Relaxed crystal structures

Gd3Mg2Si3O11N (F222), relaxed in r2SCAN:
{"group": "F222", "cell": {"a": 12.144, "b": 17.292, "c": 17.247}, "sites": [["Gd", "4a", 0, 0, 0], ["Gd", "4b", 0, 0, 0.5], ["Gd", "4c", 0.25, 0.25, 0.25], ["Gd", "4d", 0.25, 0.25, 0.75], ["Gd", "16k", 0.8718, 0.057, 0.82], ["Gd", "16k", 0.8725, 0.6844, 0.9389], ["Mg", "16k", 0.8764, 0.8763, 0.8758], ["Mg", "16k", 0.8755, 0.1232, 0.6261], ["Si", "8e", 0.2439, 0, 0], ["Si", "8j", 0, 0.25, 0.25], ["Si", "16k", 0.8745, 0.19, 0.9371], ["Si", "16k", 0.8761, 0.5627, 0.8117], ["N", "16k", 0.8382, 0.9816, 0.9227], ["O", "16k", 0.033, 0.8755, 0.9201], ["O", "16k", 0.9309, 0.9323, 0.7748], ["O", "16k", 0.9135, 0.18, 0.7285], ["O", "16k", 0.7176, 0.1722, 0.6314], ["O", "16k", 0.8267, 0.026, 0.6879], ["O", "16k", 0.913, 0.7691, 0.8216], ["O", "16k", 0.7141, 0.8668, 0.8277], ["O", "16k", 0.8214, 0.8117, 0.9743], ["O", "16k", 0.8396, 0.5719, 0.0192], ["O", "16k", 0.0345, 0.5791, 0.1178], ["O", "16k", 0.927, 0.7214, 0.0646]]}

CaGd2MgAlSi3O11N (F222), relaxed in r2SCAN:
{"group": "F222", "cell": {"a": 12.042, "b": 17.211, "c": 16.928}, "sites": [["Gd", "4a", 0, 0, 0], ["Gd", "4b", 0, 0, 0.5], ["Gd", "4c", 0.25, 0.25, 0.25], ["Gd", "4d", 0.25, 0.25, 0.75], ["Gd", "16k", 0.8711, 0.0579, 0.8183], ["Ca", "16k", 0.8741, 0.6855, 0.941], ["Al", "16k", 0.8732, 0.8762, 0.8784], ["Mg", "16k", 0.8779, 0.1248, 0.6236], ["Si", "8e", 0.245, 0, 0], ["Si", "8j", -0.0008, 0.25, 0.25], ["Si", "16k", 0.8783, 0.1895, 0.9387], ["Si", "16k", 0.8719, 0.5647, 0.813], ["N", "16k", 0.8414, 0.9749, 0.9228], ["O", "16k", 0.026, 0.8767, 0.917], ["O", "16k", 0.9239, 0.9292, 0.7782], ["O", "16k", 0.9144, 0.1795, 0.7287], ["O", "16k", 0.7155, 0.1699, 0.6304], ["O", "16k", 0.8253, 0.0254, 0.6881], ["O", "16k", 0.9111, 0.7774, 0.8204], ["O", "16k", 0.7235, 0.8671, 0.8299], ["O", "16k", 0.8302, 0.817, 0.97], ["O", "16k", 0.8365, 0.5702, 0.0225], ["O", "16k", 0.0356, 0.5796, 0.119], ["O", "16k", 0.9265, 0.7231, 0.0667]]}

Gd3Mg2Si3O11N (I-4), relaxed in r2SCAN:
{"group": "I-4", "cell": {"a": 12.188, "c": 12.161}, "sites": [["Gd", "4e", 0, 0, 0.2498], ["Gd", "4f", 0, 0.5, -0.0007], ["Gd", "8g", 0.1257, 0.7481, 0.8679], ["Gd", "8g", 0.2493, 0.8692, 0.6261], ["Mg", "8g", 0.0021, 0.7508, 0.6268], ["Mg", "8g", -0.0005, 0.2496, 0.1217], ["Si", "2a", 0, 0, 0], ["Si", "2b", 0, 0, 0.5], ["Si", "2c", 0, 0.5, 0.25], ["Si", "2d", 0, 0.5, 0.75], ["Si", "8g", 0.3772, 0.751, 0.8762], ["Si", "8g", 0.872, 0.7482, 0.8725], ["N", "8g", 0.1589, 0.7171, 0.6832], ["O", "8g", 0.9602, 0.8079, 0.7855], ["O", "8g", 0.0523, 0.9102, 0.5859], ["O", "8g", 0.9624, 0.6969, 0.9636], ["O", "8g", 0.157, 0.7902, 0.0699], ["O", "8g", 0.0516, 0.5911, 0.1638], ["O", "8g", 0.0366, 0.6972, 0.4669], ["O", "8g", 0.8414, 0.7913, 0.5738], ["O", "8g", 0.9487, 0.5903, 0.6628], ["O", "8g", 0.0375, 0.801, 0.2837], ["O", "8g", 0.8447, 0.7069, 0.1726], ["O", "8g", 0.9495, 0.9085, 0.0865]]}

Gd2LuMg2Si3O11N (I-4), relaxed in r2SCAN:
{"group": "I-4", "cell": {"a": 12.152, "c": 12.008}, "sites": [["Lu", "4e", 0, 0, 0.2495], ["Lu", "4f", 0, 0.5, -0.0009], ["Gd", "8g", 0.1257, 0.7484, 0.8689], ["Gd", "8g", 0.2491, 0.8689, 0.6264], ["Mg", "8g", 0.0019, 0.7506, 0.627], ["Mg", "8g", -0.0006, 0.2498, 0.122], ["Si", "2a", 0, 0, 0], ["Si", "2b", 0, 0, 0.5], ["Si", "2c", 0, 0.5, 0.25], ["Si", "2d", 0, 0.5, 0.75], ["Si", "8g", 0.378, 0.7512, 0.8763], ["Si", "8g", 0.873, 0.7484, 0.8726], ["N", "8g", 0.159, 0.7159, 0.6838], ["O", "8g", 0.9609, 0.8111, 0.7859], ["O", "8g", 0.0509, 0.9106, 0.5888], ["O", "8g", 0.9629, 0.6943, 0.9639], ["O", "8g", 0.1569, 0.7911, 0.0688], ["O", "8g", 0.0504, 0.5906, 0.161], ["O", "8g", 0.0359, 0.694, 0.4668], ["O", "8g", 0.8412, 0.7923, 0.5725], ["O", "8g", 0.9496, 0.5897, 0.6598], ["O", "8g", 0.0369, 0.8037, 0.2839], ["O", "8g", 0.8447, 0.7061, 0.1738], ["O", "8g", 0.9509, 0.9089, 0.0892]]}

Gd2YMg2Si3O11N (I-4), relaxed in r2SCAN:
{"group": "I-4", "cell": {"a": 12.173, "c": 12.087}, "sites": [["Y", "4e", 0, 0, 0.2497], ["Y", "4f", 0, 0.5, -0.0008], ["Gd", "8g", 0.1257, 0.7482, 0.8684], ["Gd", "8g", 0.2492, 0.869, 0.6262], ["Mg", "8g", 0.002, 0.7507, 0.6269], ["Mg", "8g", -0.0005, 0.2497, 0.1219], ["Si", "2a", 0, 0, 0], ["Si", "2b", 0, 0, 0.5], ["Si", "2c", 0, 0.5, 0.25], ["Si", "2d", 0, 0.5, 0.75], ["Si", "8g", 0.3776, 0.7511, 0.8762], ["Si", "8g", 0.8725, 0.7483, 0.8725], ["N", "8g", 0.1589, 0.7165, 0.6835], ["O", "8g", 0.9605, 0.8093, 0.7856], ["O", "8g", 0.0516, 0.9104, 0.5873], ["O", "8g", 0.9626, 0.6957, 0.9638], ["O", "8g", 0.157, 0.7906, 0.0694], ["O", "8g", 0.051, 0.5908, 0.1624], ["O", "8g", 0.0362, 0.6957, 0.4669], ["O", "8g", 0.8413, 0.7918, 0.5732], ["O", "8g", 0.9491, 0.59, 0.6613], ["O", "8g", 0.0372, 0.8023, 0.2837], ["O", "8g", 0.8447, 0.7065, 0.1732], ["O", "8g", 0.9501, 0.9088, 0.0878]]}

Gd2YAl3Si2O10N2 (I41/a), relaxed in r2SCAN:
{"group": "I4_1/a", "origin": 1, "cell": {"a": 12.009, "c": 12.069}, "sites": [["Y", "8e", 0, 0, 0.2505], ["Gd", "16f", 0.1296, 0.7463, 0.8682], ["Al", "8c", 0, 0.25, 0.125], ["Al", "8d", 0, 0.25, 0.625], ["Al", "4a", 0, 0, 0], ["Al", "4b", 0, 0, 0.5], ["Si", "16f", 0.8739, 0.7483, 0.8727], ["N", "16f", 0.1504, 0.7132, 0.6747], ["O", "16f", 0.9615, 0.8012, 0.7798], ["O", "16f", 0.0497, 0.9014, 0.5985], ["O", "16f", 0.9636, 0.7068, 0.9721], ["O", "16f", 0.1486, 0.7927, 0.0792], ["O", "16f", 0.0481, 0.6021, 0.1521]]}

Gd3MgAlSi3O10N2 (I41/a), relaxed in r2SCAN:
{"group": "I4_1/a", "origin": 1, "cell": {"a": 12.114, "c": 12.094}, "sites": [["Gd", "8e", 0, 0, 0.2494], ["Gd", "16f", 0.1294, 0.749, 0.8696], ["Mg", "8c", 0, 0.25, 0.125], ["Al", "8d", 0, 0.25, 0.625], ["Si", "4a", 0, 0, 0], ["Si", "4b", 0, 0, 0.5], ["Si", "16f", 0.8729, 0.7428, 0.87], ["N", "16f", 0.1476, 0.7187, 0.6766], ["O", "16f", 0.9602, 0.7989, 0.7768], ["O", "16f", 0.0448, 0.9052, 0.5868], ["O", "16f", 0.9649, 0.6961, 0.9626], ["O", "16f", 0.1569, 0.7951, 0.0783], ["O", "16f", 0.0531, 0.5903, 0.163]]}
